Relaxed structures: Fm-3m ThN(100) on Fm-3m CaO(100)

8 cells of ThN(100) on 9 of CaO(100), with [010] along [011]; the film is strained by −1.5% and −1.5% in the plane and +1.3% along its normal. The learned potential PET-MAD placed the film on the substrate, for up to three pairs of terminations. DFT then relaxed up to 6 Å on each side of the interface, with the rest of the substrate held and the rest of the film rigid, and the same atoms of each slab alone.

The interface (72 Ca, 40 N, 72 O and 40 Th atoms), relaxed in r2SCAN+rVV10:
224
Lattice="10.1675 0 0 0 10.1675 0 0 0 43.2" pbc="T T F"
Ca 1.696 1.692 6.634
Ca 5.085 1.692 6.634
Ca 8.474 1.692 6.634
Ca 1.696 5.081 6.634
Ca 5.085 5.081 6.634
Ca 8.474 5.081 6.634
Ca 1.696 8.47 6.634
Ca 5.085 8.47 6.634
Ca 8.474 8.47 6.634
O -0.001 3.386 6.665
O 3.389 3.386 6.665
O 6.778 3.386 6.665
O -0.001 6.775 6.665
O 3.389 6.775 6.665
O 6.778 6.775 6.665
O -0.001 10.165 6.665
O 3.389 10.165 6.665
O 6.778 10.165 6.665
O 1.694 1.694 9.009
O 5.083 1.694 9.009
O 8.472 1.694 9.009
Ca 0.001 3.388 8.999
Ca 3.39 3.388 8.999
Ca 6.779 3.388 8.999
O 1.694 5.084 9.009
O 5.083 5.084 9.009
O 8.472 5.084 9.009
Ca 0.001 6.777 8.999
Ca 3.39 6.777 8.999
Ca 6.779 6.777 8.999
O 1.694 8.473 9.009
O 5.083 8.473 9.009
O 8.472 8.473 9.009
Ca 0.001 10.166 8.999
Ca 3.39 10.166 8.999
Ca 6.779 10.166 8.999
O 0 0 11.391
O 3.389 0 11.391
O 6.778 0 11.391
Ca 1.695 1.695 11.391
Ca 5.084 1.695 11.391
Ca 8.473 1.695 11.391
O 0 3.389 11.391
O 3.389 3.389 11.391
O 6.778 3.389 11.391
Ca 1.695 5.084 11.391
Ca 5.084 5.084 11.391
Ca 8.473 5.084 11.391
O 0 6.778 11.391
O 3.389 6.778 11.391
O 6.778 6.778 11.391
Ca 1.695 8.473 11.391
Ca 5.084 8.473 11.391
Ca 8.473 8.473 11.391
Ca 0 0 13.788
Ca 3.389 0 13.788
Ca 6.778 0 13.788
O 1.695 1.695 13.788
O 5.084 1.695 13.788
O 8.473 1.695 13.788
Ca 0 3.389 13.788
Ca 3.389 3.389 13.788
Ca 6.778 3.389 13.788
O 1.695 5.084 13.788
O 5.084 5.084 13.788
O 8.473 5.084 13.788
Ca 0 6.778 13.788
Ca 3.389 6.778 13.788
Ca 6.778 6.778 13.788
O 1.695 8.473 13.788
O 5.084 8.473 13.788
O 8.473 8.473 13.788
O 0 0 16.184
O 3.389 0 16.184
O 6.778 0 16.184
Ca 1.695 1.695 16.184
Ca 5.084 1.695 16.184
Ca 8.473 1.695 16.184
O 0 3.389 16.184
O 3.389 3.389 16.184
O 6.778 3.389 16.184
Ca 1.695 5.084 16.184
Ca 5.084 5.084 16.184
Ca 8.473 5.084 16.184
O 0 6.778 16.184
O 3.389 6.778 16.184
O 6.778 6.778 16.184
Ca 1.695 8.473 16.184
Ca 5.084 8.473 16.184
Ca 8.473 8.473 16.184
Ca 0 0 18.581
Ca 3.389 0 18.581
Ca 6.778 0 18.581
O 1.695 1.695 18.581
O 5.084 1.695 18.581
O 8.473 1.695 18.581
Ca 0 3.389 18.581
Ca 3.389 3.389 18.581
Ca 6.778 3.389 18.581
O 1.695 5.084 18.581
O 5.084 5.084 18.581
O 8.473 5.084 18.581
Ca 0 6.778 18.581
Ca 3.389 6.778 18.581
Ca 6.778 6.778 18.581
O 1.695 8.473 18.581
O 5.084 8.473 18.581
O 8.473 8.473 18.581
O 6.777 6.777 20.933
O 6.773 0.031 20.997
Ca 1.688 1.69 20.979
Ca 5.058 1.692 20.954
Ca 8.495 1.692 20.959
O 3.399 3.4 20.974
O 6.773 3.353 20.996
O 10.154 3.402 20.973
Ca 1.692 5.059 20.955
Ca 5.102 5.103 20.975
Ca 8.45 5.099 20.973
O 0.031 6.774 20.997
O 3.352 6.774 20.996
Ca 5.099 8.45 20.974
Ca 1.692 8.496 20.959
Ca 8.453 8.454 20.971
O 3.402 10.154 20.973
O 10.151 10.151 20.97
O 1.688 1.69 23.227
Ca 6.775 0.021 23.298
Ca 3.41 3.41 23.332
Ca 6.775 3.356 23.303
Ca 10.133 3.412 23.345
O 5.101 5.103 23.283
O 8.442 5.096 23.281
Ca 0.02 6.776 23.297
Ca 3.355 6.776 23.303
O 5.095 8.443 23.282
O 8.448 8.45 23.277
Ca 3.411 10.136 23.342
O 5.02 1.692 23.445
O 8.524 1.692 23.414
O 1.692 5.021 23.445
O 1.691 8.525 23.418
Ca 10.131 10.133 23.356
Ca 6.78 6.779 23.483
N 6.826 6.816 26.197
Th 4.358 1.718 26.332
Th 1.724 4.348 26.333
N 9.409 9.401 26.329
Th 9.271 1.716 26.363
N 6.809 1.767 26.387
N 4.217 4.214 26.401
N 9.408 4.207 26.362
N 1.785 6.803 26.395
Th 1.722 9.266 26.358
N 4.21 9.398 26.371
N 1.756 1.74 26.509
Th 6.836 4.34 26.5
Th 4.353 6.824 26.495
Th 9.299 6.824 26.523
Th 6.835 9.292 26.522
N 4.262 1.733 28.85
N 1.742 4.255 28.849
N 9.382 1.735 28.877
N 6.816 4.237 28.938
N 4.243 6.809 28.932
N 1.744 9.372 28.869
Th 1.736 1.728 28.952
Th 6.823 1.721 28.974
Th 4.275 4.265 28.973
Th 9.367 4.267 28.971
Th 1.727 6.814 28.976
Th 6.817 6.809 28.972
N 9.378 6.809 28.964
Th 4.276 9.359 28.972
N 6.817 9.371 28.963
Th 9.367 9.359 28.969
N 1.735 1.727 31.531
Th 4.277 1.727 31.531
N 6.818 1.727 31.531
Th 9.36 1.727 31.531
Th 1.735 4.269 31.531
N 4.277 4.269 31.531
Th 6.818 4.269 31.531
N 9.36 4.269 31.531
N 1.735 6.811 31.531
Th 4.277 6.811 31.531
N 6.818 6.811 31.531
Th 9.36 6.811 31.531
Th 1.735 9.352 31.531
N 4.277 9.352 31.531
Th 6.818 9.352 31.531
N 9.36 9.352 31.531
Th 1.737 1.722 34.061
Th 6.821 1.722 34.061
Th 4.279 4.264 34.061
Th 9.363 4.264 34.061
Th 1.737 6.806 34.061
Th 6.821 6.806 34.061
Th 4.279 9.348 34.061
Th 9.363 9.348 34.061
N 4.279 1.726 34.203
N 9.362 1.726 34.203
N 1.737 4.268 34.203
N 6.821 4.268 34.203
N 4.279 6.81 34.203
N 9.362 6.81 34.203
N 1.737 9.351 34.203
N 6.821 9.351 34.203
N 1.736 1.729 36.529
N 6.82 1.729 36.529
N 4.278 4.271 36.529
N 9.362 4.271 36.529
N 1.736 6.813 36.529
N 6.82 6.813 36.529
N 4.278 9.354 36.529
N 9.362 9.354 36.529
Th 4.282 1.722 36.612
Th 9.366 1.722 36.612
Th 1.74 4.264 36.612
Th 6.824 4.264 36.612
Th 4.282 6.806 36.612
Th 9.366 6.806 36.612
Th 1.74 9.348 36.612
Th 6.824 9.348 36.612

The strained slab of Fm-3m ThN(100) alone (40 N and 40 Th atoms), relaxed in r2SCAN+rVV10:
80
Lattice="10.1675 0 0 0 10.1675 0 0 0 24" pbc="T T F"
N 1.713 1.711 6.854
Th 4.252 1.708 6.885
N 6.791 1.706 6.855
Th 9.335 1.708 6.893
Th 1.71 4.25 6.886
N 4.249 4.247 6.854
Th 6.793 4.25 6.892
N 9.338 4.253 6.854
N 1.707 6.79 6.855
Th 4.252 6.792 6.893
N 6.797 6.794 6.853
Th 9.335 6.792 6.885
Th 1.71 9.334 6.892
N 4.254 9.337 6.854
Th 6.793 9.333 6.886
N 9.333 9.331 6.854
Th 1.709 1.707 9.439
N 4.252 1.708 9.361
Th 6.794 1.708 9.439
N 9.335 1.708 9.369
N 6.794 4.25 9.369
Th 9.334 4.249 9.439
N 1.71 4.25 9.362
Th 4.252 4.251 9.439
Th 1.711 6.792 9.439
N 4.251 6.792 9.37
Th 6.792 6.791 9.439
N 9.336 6.792 9.361
N 1.71 9.334 9.368
Th 4.251 9.332 9.439
N 6.794 9.334 9.363
Th 9.336 9.334 9.439
N 1.71 1.708 12
Th 4.252 1.708 12
N 6.794 1.708 12
Th 9.336 1.708 12
Th 1.71 4.25 12
N 4.252 4.25 12
Th 6.794 4.25 12
N 9.336 4.25 12
N 1.71 6.792 12
Th 4.252 6.792 12
N 6.794 6.792 12
Th 9.336 6.792 12
Th 1.71 9.334 12
N 4.252 9.334 12
Th 6.794 9.334 12
N 9.336 9.334 12
Th 1.713 1.703 14.529
Th 6.797 1.703 14.529
Th 4.255 4.245 14.529
Th 9.339 4.245 14.529
Th 1.713 6.787 14.529
Th 6.797 6.787 14.529
Th 4.255 9.329 14.529
Th 9.339 9.329 14.529
N 4.254 1.707 14.672
N 9.338 1.707 14.672
N 1.712 4.249 14.672
N 6.796 4.249 14.672
N 4.254 6.791 14.672
N 9.338 6.791 14.672
N 1.712 9.333 14.672
N 6.796 9.333 14.672
N 1.712 1.71 16.998
N 6.796 1.71 16.998
N 4.254 4.252 16.998
N 9.338 4.252 16.998
N 1.712 6.794 16.998
N 6.796 6.794 16.998
N 4.254 9.335 16.998
N 9.338 9.335 16.998
Th 4.257 1.703 17.081
Th 9.341 1.703 17.081
Th 1.716 4.245 17.081
Th 6.799 4.245 17.081
Th 4.257 6.787 17.081
Th 9.341 6.787 17.081
Th 1.716 9.329 17.081
Th 6.799 9.329 17.081
